Relaxed point defects in SnInAgS2Se2 (Imma)

Each is one defect in a periodic cell, named by the atoms that it adds and removes. Nearby atoms may have rearranged, and its site needn't be the most stable one. Unless it was free, the lattice is the bulk crystal's, which may come from another functional.

One Ag vacancy (Ag9In10S20Se20Sn10), relaxed in r2SCAN+rVV10:
69
Lattice="0 0 11.0487 -11.5921 3.9179 -5.5243 -3.864 -11.7537 5.5243" pbc="T T T"
S -11.595 0.192 -2.951
S -11.59 3.822 -2.913
In -9.716 2.024 -2.762
In -5.806 1.954 -2.759
Ag -11.599 -1.96 -1.774
Se -13.56 -5.877 -0.026
Se -9.611 -1.966 -0.006
Se -5.845 -1.952 -0.006
Sn -7.737 0.008 -0.01
Se -9.627 1.959 0.015
Se -5.87 1.974 0.006
Ag -11.599 -5.879 1.751
Ag -11.592 1.948 1.814
S -7.731 -8.028 2.568
S -7.723 -3.725 2.565
S -7.733 -0.193 2.565
In -9.67 -1.96 2.773
In -5.787 -1.958 2.773
In -1.877 -1.887 2.771
S -11.593 -8.02 2.953
S -11.587 -3.741 2.955
S -3.833 -3.7 2.963
S -11.623 -0.218 2.963
S -3.869 -0.177 2.955
Ag -7.723 -5.876 3.744
Ag -7.733 1.958 3.744
Se -5.76 -9.794 5.499
Sn -11.64 -7.798 5.524
Se -13.534 -5.877 5.463
Se -9.711 -5.88 5.517
Se -5.741 -5.876 5.516
Se -1.982 -5.882 5.526
Sn -11.634 -3.957 5.526
Sn -3.859 -3.913 5.528
Se -13.484 -1.964 5.544
Se -9.725 -1.98 5.539
Se -1.972 -1.954 5.544
Se -5.731 -1.938 5.539
Sn -11.597 -0.005 5.528
Sn -3.822 0.04 5.526
Se -9.715 1.958 5.516
Sn -3.863 -11.736 5.588
Sn -3.865 -7.853 5.588
Ag -7.721 -9.792 7.275
Ag -7.728 -1.959 7.309
S -3.866 -7.74 8.135
S -11.589 -7.643 8.093
S -11.59 -4.11 8.094
S -3.861 -4.11 8.097
S -3.866 0.192 8.094
In -13.543 -5.879 8.218
In -9.65 -5.872 8.29
In -5.74 -5.942 8.287
In -1.987 -5.949 8.295
S -7.728 -7.652 8.478
S -7.695 -4.124 8.475
S -7.762 0.206 8.475
Ag -3.857 -1.958 9.274
Se -9.609 -9.792 11.041
Se -5.786 -9.795 10.987
Sn -7.68 -7.874 11.048
Sn -7.719 -3.926 11.038
Se -1.882 -1.953 11.05
Se -9.586 -5.892 11.055
Se -5.829 -5.877 11.064
Ag -3.865 -5.866 12.862
In -5.778 -9.793 13.743
S -3.865 -11.571 14.033
S -3.863 -8.019 14.033
